Relaxed point defects in SbAl2Te2Li (I-4m2)

Each is one defect in a periodic cell, named by the atoms that it adds and removes. Nearby atoms may have rearranged, and its site needn't be the most stable one. Unless it was free, the lattice is the bulk crystal's, which may come from another functional.

One Te vacancy (Al18Li9Sb9Te17, charge +2), relaxed in r2SCAN+rVV10:
53
Lattice="12.8937 0 0 0 12.8937 0 6.4468 6.4468 9.5397" pbc="T T T"
Sb 4.216 4.299 0.033
Sb 8.639 4.305 0.019
Sb 4.218 8.59 0.031
Sb 8.649 8.597 0.024
Sb 4.266 12.891 0.002
Sb 8.614 12.892 0.01
Al 12.862 2.15 1.498
Al 12.855 6.439 1.505
Al 12.861 10.726 1.479
Al 4.258 2.123 1.595
Al 8.581 2.131 1.592
Al 4.299 6.45 1.599
Al 8.523 6.453 1.589
Al 4.255 10.773 1.589
Al 8.581 10.772 1.597
Te 6.415 2.174 3.119
Te 10.751 2.219 3.107
Te 14.969 2.219 3.1
Te 2.098 6.469 3.07
Te 6.408 6.493 3.147
Te 10.709 6.464 3.064
Te 10.758 10.717 3.093
Te 14.962 10.725 3.079
Te 6.409 10.797 3.116
Li 15.222 12.919 4.541
Li 10.656 12.914 4.573
Li 15.141 4.365 4.741
Li 10.756 8.591 4.746
Li 15.137 8.611 4.73
Li 6.501 4.328 4.765
Li 10.758 4.37 4.756
Li 6.497 8.673 4.771
Li 6.481 12.943 4.821
Te 12.943 4.332 6.393
Te 4.331 8.546 6.399
Te 8.636 8.547 6.403
Te 12.94 8.505 6.381
Te 8.716 12.854 6.424
Te 17.111 12.856 6.421
Te 4.337 17.173 6.402
Te 8.639 17.167 6.406
Al 8.567 10.685 7.937
Al 17.195 10.683 7.932
Al 8.574 15.036 7.932
Al 17.197 15.04 7.926
Al 8.582 6.416 7.962
Al 12.893 6.431 8.029
Al 17.195 6.419 7.965
Al 12.874 10.176 8.333
Al 12.88 15.577 8.347
Sb 6.439 6.44 9.512
Sb 6.429 10.743 9.492
Sb 6.434 15.016 9.483

One Te vacancy (Al18Li9Sb9Te17, charge -2), loosely relaxed in r2SCAN+rVV10:
53
Lattice="12.8937 0 0 0 12.8937 0 6.4468 6.4468 9.5397" pbc="T T T"
Sb 12.884 8.627 0.028
Sb 4.322 12.87 0.009
Sb 8.582 12.871 0.028
Sb 12.899 12.888 0.032
Al 4.293 6.433 1.427
Al 8.565 6.438 1.448
Al 4.31 2.207 1.466
Al 8.582 2.201 1.494
Al 12.882 6.455 1.547
Al 12.896 2.172 1.571
Al 4.235 10.725 1.591
Al 8.59 10.723 1.598
Al 12.871 10.757 1.647
Te 2.167 6.462 3.043
Te 10.691 6.46 3.047
Te 2.154 2.123 3.105
Te 10.744 2.127 3.131
Te 6.433 2.181 3.079
Te 6.418 6.456 3.051
Te 6.409 10.787 3.146
Te 10.731 10.834 3.224
Te 14.986 10.849 3.23
Li 6.481 4.344 4.757
Li 10.821 4.347 4.762
Li 15.056 4.336 4.751
Li 6.474 8.599 4.752
Li 10.809 8.586 4.769
Li 15.047 8.598 4.769
Li 6.429 12.957 4.818
Li 11.188 12.871 5.233
Li 14.468 12.879 5.3
Te 12.917 8.427 6.408
Te 8.612 8.57 6.44
Te 17.218 8.572 6.449
Te 8.682 12.906 6.445
Te 17.057 12.907 6.449
Te 12.931 17.119 6.421
Te 8.621 17.173 6.439
Te 17.22 17.177 6.449
Al 12.931 11.041 7.315
Al 12.887 14.643 7.63
Al 12.909 6.333 7.941
Al 8.614 6.428 8.009
Al 17.184 6.43 8.019
Al 8.644 10.738 8.009
Al 17.15 10.744 8.012
Al 8.638 15.054 8.054
Al 17.133 15.051 8.057
Sb 10.911 10.764 9.354
Sb 14.897 10.761 9.385
Sb 6.45 10.754 9.522
Sb 10.846 15.078 9.494
Sb 14.922 15.072 9.505

One Te vacancy (Al18Li9Sb9Te17, charge -1, atomic moments summing to 0.4 μB), relaxed in r2SCAN+rVV10:
53
Lattice="12.8937 0 0 0 12.8937 0 6.4468 6.4468 9.5397" pbc="T T T"
Sb 12.891 4.284 0.001
Al 4.294 2.167 1.525
Al 8.572 2.167 1.537
Al 4.275 6.448 1.502
Al 8.584 6.447 1.517
Al 4.281 10.741 1.531
Al 8.571 10.736 1.54
Al 12.884 2.139 1.572
Al 12.877 6.439 1.553
Al 12.878 10.733 1.564
Te 2.13 2.113 3.128
Te 6.426 2.169 3.112
Te 2.136 6.471 3.086
Te 6.421 6.476 3.085
Te 10.715 6.468 3.094
Te 2.123 10.815 3.122
Te 6.419 10.781 3.106
Te 10.73 10.797 3.131
Te 10.739 15.017 3.146
Li 15.057 4.321 4.749
Li 6.483 4.346 4.76
Li 10.815 4.33 4.764
Li 6.48 8.629 4.758
Li 10.813 8.623 4.768
Li 15.05 8.635 4.757
Li 6.437 12.929 4.807
Li 11.034 12.883 5.041
Li 14.632 12.861 5.126
Te 8.62 8.571 6.43
Te 12.921 8.606 6.438
Te 17.211 8.573 6.433
Te 8.669 12.865 6.438
Te 17.08 12.861 6.434
Te 12.926 17.145 6.435
Te 8.626 17.161 6.427
Te 17.214 17.163 6.432
Al 12.908 11.078 7.652
Al 12.898 14.752 7.752
Al 12.907 6.43 7.928
Al 8.607 6.424 7.983
Al 17.185 6.426 7.987
Al 8.628 10.714 8.018
Al 17.156 10.716 8.019
Al 8.627 15.029 8.012
Al 17.154 15.024 8.008
Sb 10.764 6.448 9.519
Sb 15.032 6.447 9.537
Sb 10.837 10.759 9.467
Sb 14.953 10.76 9.484
Sb 6.44 15.029 9.53
Sb 10.813 15.043 9.493
Sb 14.971 15.036 9.503
Sb 6.447 19.329 9.537

One Sb vacancy (Al18Li9Sb8Te18, charge +3), relaxed in r2SCAN+rVV10:
53
Lattice="12.8937 0 0 0 12.8937 0 6.4468 6.4468 9.5397" pbc="T T T"
Sb 4.314 8.578 0.006
Sb 4.306 12.894 0.1
Sb 8.583 12.894 0.081
Al 8.545 2.215 1.545
Al 12.855 6.436 1.524
Al 4.284 2.22 1.558
Al 4.267 6.447 1.561
Al 8.568 6.453 1.555
Al 4.286 10.681 1.568
Al 8.555 10.689 1.559
Al 12.854 2.667 1.906
Al 12.859 10.24 1.909
Te 2.128 2.115 3.13
Te 10.678 2.134 3.133
Te 6.415 2.163 3.108
Te 2.094 6.454 3.082
Te 6.414 6.477 3.085
Te 10.722 6.473 3.093
Te 6.419 10.793 3.115
Te 10.694 10.845 3.147
Te 2.133 10.817 3.153
Li 6.496 4.367 4.667
Li 6.499 8.613 4.666
Li 10.75 4.34 4.781
Li 15.06 4.327 4.768
Li 10.788 8.638 4.765
Li 15.048 8.597 4.764
Li 6.489 12.939 4.767
Li 15.055 12.938 4.873
Li 10.811 12.96 4.867
Te 4.374 8.578 6.379
Te 8.576 8.59 6.406
Te 4.343 12.858 6.417
Te 8.607 12.869 6.426
Te 4.377 17.132 6.381
Te 8.544 17.142 6.428
Te 12.901 17.174 6.444
Te 12.909 8.548 6.455
Te 12.919 12.866 6.451
Al 9.117 6.421 7.641
Al 16.686 6.409 7.622
Al 12.89 6.415 8.012
Al 8.662 10.741 7.985
Al 12.895 10.719 7.977
Al 17.122 10.727 7.968
Al 8.657 14.995 7.998
Al 12.894 15.02 7.982
Al 17.128 14.995 7.973
Sb 6.437 10.741 9.44
Sb 10.761 10.761 9.538
Sb 15.023 10.763 9.535
Sb 6.437 15.024 9.454
Sb 15.026 15.03 9.538

One Sb vacancy (Al18Li9Sb8Te18, charge -3), relaxed in r2SCAN+rVV10:
53
Lattice="12.8937 0 0 0 12.8937 0 6.4468 6.4468 9.5397" pbc="T T T"
Sb 8.629 4.237 0.014
Sb 12.951 4.12 0.131
Sb 12.802 8.784 0.127
Al 12.471 11.558 1.203
Al 13.142 1.452 1.283
Al 8.696 2.014 1.514
Al 4.334 2.114 1.537
Al 4.292 6.483 1.543
Al 12.884 6.46 1.509
Al 8.483 10.774 1.539
Al 4.13 10.856 1.477
Al 8.577 6.411 1.55
Te 14.79 10.88 2.881
Te 6.515 2.121 3.048
Te 10.861 2.134 2.991
Te 6.274 10.775 3.046
Te 2.22 2.178 3.106
Te 2.148 6.536 3.122
Te 6.428 6.462 3.129
Te 10.721 6.452 3.116
Te 10.604 10.8 3.096
Li 15.14 12.884 4.716
Li 6.531 4.243 4.785
Li 10.679 4.238 4.769
Li 15.096 4.349 4.773
Li 6.431 8.696 4.821
Li 10.789 8.652 4.766
Li 15.204 8.764 4.766
Li 6.455 12.906 4.769
Li 10.685 12.981 4.753
Te 12.979 8.599 6.413
Te 8.618 8.668 6.431
Te 12.906 12.878 6.408
Te 17.243 17.054 6.443
Te 12.896 17.172 6.421
Te 17.218 12.724 6.492
Te 8.564 12.966 6.49
Te 8.575 17.312 6.551
Te 17.32 8.346 6.654
Al 12.904 6.442 8.026
Al 12.924 10.741 7.993
Al 8.555 10.783 7.999
Al 17.218 14.931 7.999
Al 12.856 15.027 7.986
Al 8.455 15.145 8.028
Al 17.297 10.578 8.059
Al 17.989 6.026 8.338
Al 7.893 6.696 8.257
Sb 15.226 6.361 9.413
Sb 10.565 6.51 9.406
Sb 10.759 10.765 9.538
Sb 15.01 15.013 9.539
Sb 10.681 15.082 9.522

One Sb vacancy (Al18Li9Sb8Te18, charge +1), relaxed in r2SCAN+rVV10:
53
Lattice="12.8937 0 0 0 12.8937 0 6.4468 6.4468 9.5397" pbc="T T T"
Sb 4.299 4.307 0
Sb 4.304 8.58 0.004
Sb 8.581 8.588 -0.001
Sb 12.89 8.589 0.016
Sb 4.312 12.883 0.037
Al 12.843 2.026 1.386
Al 12.88 10.877 1.409
Al 4.287 2.166 1.546
Al 8.535 2.157 1.529
Al 8.555 10.743 1.537
Al 4.283 6.445 1.566
Al 8.555 6.449 1.556
Al 12.856 6.429 1.634
Al 4.298 10.72 1.563
Te 2.053 2.11 2.982
Te 10.75 2.126 2.981
Te 2.085 10.823 3.032
Te 10.765 10.833 3.001
Te 6.41 2.183 3.124
Te 2.135 6.449 3.131
Te 6.418 6.469 3.121
Te 10.681 6.461 3.142
Te 6.43 10.769 3.124
Li 10.745 8.664 4.746
Li 6.482 4.343 4.789
Li 10.728 4.276 4.765
Li 15.112 4.289 4.781
Li 6.484 8.629 4.771
Li 15.07 8.623 4.772
Li 6.48 12.933 4.77
Li 10.778 12.945 4.751
Li 15.077 12.944 4.762
Te 12.895 8.586 6.406
Te 8.62 12.869 6.422
Te 12.912 12.87 6.414
Te 17.212 12.888 6.419
Te 12.909 17.134 6.396
Te 8.56 8.525 6.534
Te 17.266 8.541 6.513
Te 8.571 17.196 6.544
Te 17.275 17.23 6.553
Al 12.884 6.414 7.903
Al 8.6 10.747 8
Al 12.884 10.736 7.971
Al 17.165 10.756 7.981
Al 8.597 14.99 8.017
Al 12.892 15.007 7.979
Al 17.189 15.013 8.008
Al 8.557 6.414 8.094
Al 17.314 6.453 8.15
Sb 15.027 6.446 9.535
Sb 6.429 10.738 9.513
Sb 15.017 10.754 9.532

One Sb vacancy (Al18Li9Sb8Te18, charge -1), loosely relaxed in r2SCAN+rVV10:
53
Lattice="12.8937 0 0 0 12.8937 0 6.4468 6.4468 9.5397" pbc="T T T"
Sb 8.59 4.274 0.011
Sb 12.867 4.03 0.163
Sb 12.878 8.899 0.157
Al 4.199 2.063 1.483
Al 8.608 2.062 1.501
Al 4.275 6.442 1.535
Al 8.563 6.446 1.545
Al 12.866 6.47 1.537
Al 4.216 10.802 1.481
Al 8.613 10.816 1.49
Al 12.823 11.508 1.614
Al 12.803 1.519 1.667
Te 6.391 2.075 2.976
Te 6.405 10.852 2.976
Te 2.112 2.135 3.122
Te 2.125 6.489 3.099
Te 6.41 6.478 3.111
Te 10.708 6.49 3.104
Te 10.69 10.831 3.126
Te 2.111 10.859 3.096
Te 10.654 2.147 3.178
Li 6.478 4.212 4.655
Li 6.494 8.755 4.683
Li 15.1 4.341 4.764
Li 10.797 4.35 4.769
Li 10.785 8.653 4.776
Li 15.094 8.651 4.768
Li 6.472 12.927 4.769
Li 10.653 12.927 4.885
Li 15.194 12.947 4.853
Te 4.408 8.563 6.441
Te 8.578 8.562 6.412
Te 12.934 8.575 6.438
Te 12.92 12.862 6.428
Te 4.381 17.142 6.415
Te 8.592 17.105 6.361
Te 12.936 17.159 6.435
Te 8.515 12.842 6.561
Te 17.289 12.859 6.561
Al 7.964 6.362 7.871
Al 17.952 6.382 7.925
Al 12.917 6.423 8.002
Al 12.884 10.725 8.002
Al 12.888 15.014 7.993
Al 8.503 15.058 8.037
Al 17.259 15.064 8.05
Al 8.505 10.649 8.051
Al 17.244 10.669 8.055
Sb 10.475 6.424 9.372
Sb 15.346 6.435 9.383
Sb 10.713 10.718 9.538
Sb 10.715 15.043 9.526
Sb 15.043 15.048 9.539

One Sb vacancy (Al18Li9Sb8Te18, charge -2, atomic moments summing to 0.4 μB), relaxed in r2SCAN+rVV10:
53
Lattice="12.8937 0 0 0 12.8937 0 6.4468 6.4468 9.5397" pbc="T T T"
Sb 8.606 4.25 0.024
Sb 4.287 4.292 0
Sb 8.578 8.582 -0.001
Sb 12.838 8.831 0.117
Sb 12.912 4.088 0.159
Al 12.581 11.668 1.265
Al 8.612 2.035 1.521
Al 4.231 2.092 1.514
Al 8.571 6.431 1.547
Al 4.283 6.465 1.54
Al 12.889 6.485 1.517
Al 4.145 10.826 1.466
Al 8.513 10.795 1.524
Al 12.861 1.607 1.602
Te 14.817 10.906 2.893
Te 6.412 2.088 3.023
Te 6.298 10.787 3.023
Te 2.149 2.186 3.149
Te 2.144 6.536 3.119
Te 6.421 6.464 3.118
Te 10.725 6.498 3.1
Te 10.664 10.854 3.052
Te 10.684 2.178 3.159
Li 6.484 4.222 4.711
Li 10.828 8.699 4.733
Li 10.796 4.353 4.769
Li 15.142 4.385 4.805
Li 6.437 8.704 4.776
Li 15.192 8.748 4.768
Li 6.445 12.897 4.768
Li 10.665 12.936 4.827
Li 15.145 12.888 4.762
Te 8.628 8.601 6.388
Te 12.98 8.595 6.418
Te 12.906 12.871 6.421
Te 8.622 17.134 6.378
Te 12.941 17.176 6.438
Te 17.229 12.749 6.514
Te 8.53 12.862 6.515
Te 4.404 17.115 6.487
Te 17.348 8.374 6.645
Al 8.051 6.418 7.935
Al 12.928 6.447 8.02
Al 8.534 10.681 8.025
Al 12.907 10.734 7.999
Al 12.874 15.023 7.991
Al 17.237 14.964 8.014
Al 8.476 15.062 8.016
Al 17.268 10.596 8.07
Al 18.113 6.138 8.273
Sb 15.274 6.397 9.421
Sb 10.531 6.47 9.379
Sb 10.691 15.056 9.513

One Sb vacancy (Al18Li9Sb8Te18, charge -4, atomic moments summing to 0.4 μB), relaxed in r2SCAN+rVV10:
53
Lattice="12.8937 0 0 0 12.8937 0 6.4468 6.4468 9.5397" pbc="T T T"
Sb 4.289 4.293 0.001
Sb 4.257 8.623 0.001
Sb 8.584 8.588 0
Sb 12.912 4.133 0.107
Sb 12.845 8.771 0.121
Al 13.008 1.386 1.115
Al 12.684 11.531 1.094
Al 8.654 2.042 1.523
Al 4.287 2.087 1.546
Al 8.578 6.426 1.546
Al 12.877 6.449 1.481
Al 4.279 6.459 1.546
Al 4.201 10.839 1.526
Al 8.567 10.799 1.542
Te 10.816 2.128 2.988
Te 2.132 2.151 3.038
Te 2.008 10.818 2.961
Te 10.716 10.782 3.039
Te 6.471 2.156 3.061
Te 2.13 6.487 3.119
Te 6.423 6.471 3.125
Te 10.72 6.453 3.115
Te 6.372 10.778 3.063
Li 10.705 12.945 4.713
Li 15.142 12.909 4.696
Li 10.673 4.23 4.769
Li 6.497 4.262 4.825
Li 15.115 4.276 4.763
Li 6.458 8.699 4.841
Li 10.717 8.674 4.775
Li 15.176 8.734 4.768
Li 6.476 12.927 4.769
Te 12.929 8.581 6.418
Te 12.914 12.874 6.412
Te 12.895 17.17 6.424
Te 8.591 8.584 6.5
Te 17.22 12.823 6.475
Te 8.599 12.922 6.477
Te 17.225 17.166 6.497
Te 17.261 8.46 6.576
Te 8.574 17.268 6.551
Al 8.531 10.738 7.992
Al 12.9 10.729 7.991
Al 17.28 10.651 8.012
Al 12.87 15.027 7.992
Al 17.242 15.018 7.996
Al 8.486 15.105 8.014
Al 12.891 6.434 8.057
Al 17.973 6.24 8.441
Al 7.827 6.566 8.423
Sb 15.214 6.401 9.416
Sb 10.574 6.469 9.43
Sb 15.064 10.708 9.536

One Al vacancy (Al17Li9Sb9Te18, charge -3), loosely relaxed in r2SCAN+rVV10:
53
Lattice="12.8937 0 0 0 12.8937 0 6.4468 6.4468 9.5397" pbc="T T T"
Sb 0.003 8.606 0.001
Sb 12.871 0.314 0.244
Sb 12.874 4.035 0.18
Al 12.872 6.348 1.436
Al 12.876 10.864 1.447
Al 4.271 6.42 1.516
Al 8.584 6.418 1.518
Al 4.275 10.766 1.52
Al 8.585 10.771 1.52
Al 8.622 2.144 1.631
Al 4.214 2.142 1.656
Te 10.717 2.147 3.042
Te 2.139 2.145 3.102
Te 6.425 2.18 3.088
Te 2.12 6.466 3.069
Te 6.422 6.478 3.083
Te 10.721 6.469 3.075
Te 2.127 10.735 3.074
Te 10.719 10.738 3.08
Te 6.426 10.766 3.087
Li 10.735 4.235 4.681
Li 15.152 4.255 4.695
Li 10.753 12.989 4.689
Li 15.153 12.964 4.708
Li 6.494 4.311 4.767
Li 6.473 8.634 4.802
Li 10.729 8.612 4.773
Li 15.089 8.61 4.764
Li 6.503 12.961 4.761
Te 12.901 8.566 6.424
Te 8.639 12.856 6.433
Te 12.931 12.851 6.396
Te 17.24 12.86 6.448
Te 8.627 17.201 6.449
Te 12.926 17.162 6.384
Te 8.597 8.57 6.478
Te 17.202 8.572 6.466
Te 17.233 17.207 6.461
Al 8.576 15.031 7.949
Al 12.898 15.018 7.938
Al 12.872 6.402 7.988
Al 12.873 10.73 7.997
Al 17.22 15.035 7.963
Al 8.431 6.422 8.099
Al 17.323 6.436 8.096
Al 8.452 10.746 8.066
Al 17.306 10.739 8.064
Sb 10.712 6.474 9.53
Sb 15.036 6.473 9.515
Sb 10.707 10.702 9.529
Sb 15.043 10.708 9.516
Sb 10.746 15.038 9.507
Sb 15.04 15.039 9.513

One Al vacancy (Al17Li9Sb9Te18, charge -2, atomic moments summing to 0.5 μB), loosely relaxed in r2SCAN+rVV10:
53
Lattice="12.8937 0 0 0 12.8937 0 6.4468 6.4468 9.5397" pbc="T T T"
Sb 12.879 0.314 0.142
Sb 12.871 4.069 0.124
Sb 12.892 8.6 0.061
Al 4.281 6.425 1.528
Al 8.567 6.42 1.532
Al 4.279 10.772 1.52
Al 8.571 10.772 1.523
Al 12.872 10.904 1.508
Al 4.26 2.139 1.636
Al 8.593 2.134 1.609
Al 12.87 6.347 1.56
Te 10.785 2.194 2.897
Te 2.11 2.207 2.99
Te 6.435 2.156 3.123
Te 2.143 6.459 3.111
Te 6.418 6.463 3.104
Te 10.694 6.453 3.115
Te 2.135 10.805 3.09
Te 6.419 10.77 3.092
Te 10.705 10.811 3.095
Li 10.724 4.185 4.696
Li 15.176 4.226 4.726
Li 15.069 8.646 4.746
Li 15.155 13.043 4.712
Li 10.729 13.081 4.696
Li 6.497 4.307 4.782
Li 6.469 8.638 4.783
Li 10.749 8.645 4.752
Li 6.499 12.929 4.79
Te 17.189 8.549 6.43
Te 8.611 8.551 6.436
Te 12.902 8.569 6.403
Te 12.927 12.88 6.372
Te 12.929 17.151 6.369
Te 8.618 12.833 6.489
Te 17.248 12.828 6.496
Te 8.622 17.158 6.465
Te 17.249 17.159 6.485
Al 12.871 10.741 7.946
Al 12.897 15.024 7.943
Al 12.874 6.398 7.954
Al 8.573 15.013 8.001
Al 17.217 15.007 8.013
Al 8.489 6.417 8.057
Al 17.273 6.424 8.059
Al 8.544 10.669 8.054
Al 17.207 10.659 8.053
Sb 10.738 6.47 9.518
Sb 15.016 6.459 9.504
Sb 10.755 10.707 9.539
Sb 14.99 10.711 9.527
Sb 10.752 15.038 9.527
Sb 15.03 15.034 9.533

One interstitial Te atom (Al18Li9Sb9Te19, charge -2), loosely relaxed in r2SCAN+rVV10:
55
Lattice="12.8937 0 0 0 12.8937 0 6.4468 6.4468 9.5397" pbc="T T T"
Sb 0.049 4.293 0.018
Sb 8.675 4.373 0.096
Sb 12.59 8.562 0.195
Al 8.321 10.512 1.342
Al 4.236 10.702 1.437
Al 4.272 2.118 1.517
Al 8.556 2.119 1.497
Al 12.851 2.119 1.531
Al 4.317 6.447 1.489
Al 8.598 6.608 1.64
Al 12.905 10.815 1.628
Al 12.888 6.359 1.71
Te 9.661 8.746 2.619
Te 10.665 2.264 3.03
Te 6.278 10.801 3.007
Te 2.116 2.128 3.085
Te 6.411 2.139 3.077
Te 6.358 6.393 3.099
Te 2.249 6.469 3.077
Te 2.205 10.706 3.056
Te 11.146 11.471 3.29
Te 11.134 6.062 3.518
Li 6.838 8.641 4.526
Li 15.063 4.327 4.707
Li 11.155 8.945 4.745
Li 6.395 12.885 4.743
Li 15.05 12.854 4.731
Li 6.385 4.293 4.762
Li 15.262 8.608 4.774
Li 10.603 4.043 5.003
Li 10.636 13.333 5.006
Te 12.867 4.299 6.315
Te 12.837 12.725 6.319
Te 4.543 8.561 6.417
Te 8.843 8.583 6.392
Te 17.145 17.116 6.449
Te 13.145 8.595 6.515
Te 17.162 12.84 6.453
Te 8.468 12.889 6.5
Te 8.44 17.118 6.524
Al 12.609 14.964 7.671
Al 8.62 6.479 7.943
Al 12.949 6.383 7.961
Al 17.226 6.408 7.964
Al 8.62 10.686 7.978
Al 17.231 10.693 8.011
Al 16.943 14.984 8.048
Al 12.996 10.758 8.052
Al 8.279 14.997 8.14
Sb 14.585 14.893 9.204
Sb 10.593 15.001 9.422
Sb 6.496 6.432 9.496
Sb 10.765 6.429 9.473
Sb 10.781 10.722 9.513
Sb 15.076 19.248 9.538

One interstitial Te atom (Al18Li9Sb9Te19, charge -1, atomic moments summing to 0.5 μB), relaxed in r2SCAN+rVV10:
55
Lattice="12.8937 0 0 0 12.8937 0 6.4468 6.4468 9.5397" pbc="T T T"
Sb 0.013 4.252 0.016
Sb 12.895 12.808 0.013
Sb 8.615 4.447 0.088
Sb 12.685 8.552 0.152
Al 8.157 10.66 1.251
Al 4.299 10.757 1.409
Al 4.269 2.148 1.5
Al 12.859 2.086 1.525
Al 8.524 2.19 1.481
Al 4.336 6.479 1.506
Al 12.88 6.349 1.658
Al 8.7 6.688 1.684
Al 13.025 10.728 1.677
Te 9.772 9.151 2.498
Te 6.285 10.84 3.045
Te 10.658 14.843 3
Te 2.116 2.17 3.07
Te 6.396 2.187 3.072
Te 2.209 6.503 3.081
Te 6.425 6.503 3.105
Te 2.344 10.77 3.058
Te 10.883 6.028 3.307
Te 11.627 10.938 3.827
Li 6.439 4.356 4.735
Li 15.094 4.351 4.71
Li 6.575 8.698 4.686
Li 15.103 12.92 4.723
Li 6.4 12.951 4.745
Li 10.656 3.916 4.845
Li 15.184 8.66 4.76
Li 10.964 8.358 4.863
Li 10.58 13.057 4.95
Te 12.863 4.376 6.266
Te 12.891 12.879 6.335
Te 8.683 8.507 6.406
Te 17.189 17.152 6.427
Te 4.418 8.583 6.459
Te 13.073 8.612 6.502
Te 8.459 12.824 6.504
Te 17.178 12.876 6.464
Te 8.513 17.064 6.471
Al 12.638 15.09 7.702
Al 12.921 6.443 7.938
Al 8.568 6.378 7.959
Al 17.211 6.407 7.974
Al 8.595 10.641 7.988
Al 17.178 10.733 8.028
Al 12.955 10.81 8.006
Al 17.019 15.036 8.03
Al 8.363 14.965 8.093
Sb 14.665 14.956 9.231
Sb 10.746 6.464 9.448
Sb 10.634 15.033 9.439
Sb 15.04 6.452 9.496
Sb 10.764 10.757 9.507

One interstitial Sb atom (Al18Li9Sb10Te18, charge +1), loosely relaxed in r2SCAN+rVV10:
55
Lattice="12.8937 0 0 0 12.8937 0 6.4468 6.4468 9.5397" pbc="T T T"
Sb 12.872 4.353 0.149
Sb 8.614 4.492 0.181
Al 8.359 10.832 1.31
Al 7.929 6.76 1.428
Al 12.997 10.687 1.353
Al 4.256 10.784 1.443
Al 12.894 2.104 1.545
Al 4.273 2.176 1.519
Al 4.253 6.508 1.504
Al 8.529 2.219 1.575
Al 12.999 6.477 1.761
Sb 10.306 7.55 2.023
Te 10.628 10.371 2.766
Te 2.127 10.812 3.024
Te 6.376 10.828 3.021
Te 10.703 14.656 3.029
Te 2.136 2.192 3.091
Te 6.387 2.199 3.111
Te 2.295 6.572 3.158
Te 6.18 6.594 3.266
Te 11.538 6.155 4.053
Li 6.493 4.347 4.74
Li 15.231 4.362 4.698
Li 15.109 12.944 4.727
Li 10.77 3.752 4.817
Li 6.442 8.818 4.825
Li 15.182 8.753 4.769
Li 10.712 12.55 4.802
Li 6.45 12.944 4.755
Li 10.829 8.658 5.043
Te 13.03 4.354 6.324
Te 12.908 12.835 6.329
Te 8.65 17.177 6.344
Te 8.583 12.818 6.408
Te 17.201 12.895 6.443
Te 8.578 8.634 6.459
Te 17.221 8.727 6.539
Te 13.052 8.759 6.479
Te 4.383 17.208 6.453
Al 12.75 15.059 7.732
Al 8.612 6.429 7.912
Al 12.891 6.53 7.893
Al 8.645 15.038 7.869
Al 17.202 6.495 7.955
Al 17.248 15.039 7.989
Al 8.556 10.76 8.065
Al 12.96 10.835 8.069
Al 17.195 10.863 8.111
Sb 14.87 15.191 9.222
Sb 10.751 15.066 9.448
Sb 6.469 6.448 9.47
Sb 10.751 6.495 9.456
Sb 15.014 6.596 9.452
Sb 10.757 10.787 9.538
Sb 6.58 14.937 9.466

One interstitial Sb atom (Al18Li9Sb10Te18, charge -1), loosely relaxed in r2SCAN+rVV10:
55
Lattice="12.8937 0 0 0 12.8937 0 6.4468 6.4468 9.5397" pbc="T T T"
Sb 12.831 8.706 0.043
Sb 0.035 12.856 0.047
Al 4.252 6.482 1.439
Al 4.207 10.802 1.439
Al 8.62 2.135 1.508
Al 4.309 2.184 1.465
Al 12.895 2.188 1.49
Al 8.503 6.387 1.45
Al 12.848 6.49 1.47
Al 8.255 10.558 1.452
Al 12.683 10.751 1.784
Sb 10.252 11.702 2.467
Te 10.646 6.553 2.95
Te 2.17 2.247 3.036
Te 6.442 2.182 3.04
Te 6.374 6.446 3.025
Te 2.114 6.513 3.02
Te 2.184 10.855 3.016
Te 10.769 2.443 3.068
Te 6.224 10.745 3.074
Te 11.689 10.158 4.28
Li 15.201 8.706 4.628
Li 6.458 4.326 4.731
Li 15.104 4.397 4.719
Li 10.755 4.528 4.741
Li 6.458 8.597 4.681
Li 6.505 12.92 4.682
Li 15.137 12.986 4.686
Li 10.786 13.082 4.751
Li 10.847 7.918 5.233
Te 12.955 12.945 6.343
Te 12.92 4.301 6.354
Te 8.595 4.369 6.397
Te 4.372 8.538 6.424
Te 8.576 8.639 6.361
Te 4.349 12.894 6.398
Te 8.607 12.982 6.392
Te 17.207 17.18 6.421
Te 13.194 8.469 6.497
Al 17.204 10.729 7.925
Al 8.597 10.807 7.898
Al 12.912 10.752 7.852
Al 12.851 15.038 7.882
Al 12.929 6.376 8.001
Al 17.228 6.415 8.03
Al 8.528 6.538 7.953
Al 17.181 15.039 7.976
Al 8.512 15.122 7.976
Sb 10.727 6.495 9.436
Sb 15.031 10.705 9.447
Sb 10.762 10.771 9.42
Sb 14.956 14.951 9.42
Sb 10.707 15.089 9.444
Sb 6.46 10.776 9.467
Sb 15.033 19.287 9.534

One interstitial Sb atom (Al18Li9Sb10Te18, charge -3), loosely relaxed in r2SCAN+rVV10:
55
Lattice="12.8937 0 0 0 12.8937 0 6.4468 6.4468 9.5397" pbc="T T T"
Sb 8.537 12.599 0.012
Sb 12.877 12.86 0.025
Sb 12.742 4.409 0.087
Sb 12.87 8.635 0.072
Al 8.112 6.406 1.23
Al 8.455 1.978 1.329
Al 4.241 2.182 1.426
Al 4.167 6.542 1.431
Al 12.82 2.165 1.501
Al 4.634 10.826 1.474
Al 9.317 10.502 1.704
Al 13.081 10.773 1.667
Al 12.594 6.536 1.756
Sb 10.078 7.591 2.275
Te 10.584 2.108 2.933
Te 2.103 2.245 3.029
Te 6.366 2.152 3.009
Te 6.204 6.47 3.036
Te 2.121 6.561 2.997
Te 6.758 10.738 3.023
Te 2.481 10.851 3.03
Te 11.36 10.824 3.604
Te 11.496 6.008 4.158
Li 6.459 4.323 4.669
Li 15.177 4.436 4.687
Li 6.409 8.662 4.696
Li 15.125 8.719 4.667
Li 6.462 12.865 4.683
Li 15.139 12.981 4.703
Li 10.597 8.544 4.84
Li 10.683 13.068 4.783
Li 10.808 3.685 5.092
Te 12.865 8.857 6.173
Te 12.896 12.986 6.263
Te 8.57 4.346 6.398
Te 13.081 4.369 6.44
Te 17.164 8.559 6.45
Te 17.226 12.88 6.439
Te 4.381 17.154 6.431
Te 8.472 8.641 6.509
Te 8.553 12.967 6.47
Al 13.066 6.748 7.841
Al 12.802 10.847 7.786
Al 12.81 15.07 7.801
Al 17.121 6.407 8.036
Al 8.593 6.462 8.028
Al 17.107 10.736 7.975
Al 8.451 10.824 8.04
Al 8.506 15.16 8.022
Al 17.124 15.025 8.059
Sb 10.852 6.492 9.405
Sb 14.875 10.648 9.397
Sb 10.69 10.819 9.435
Sb 10.738 15.146 9.441
Sb 14.826 15.14 9.358
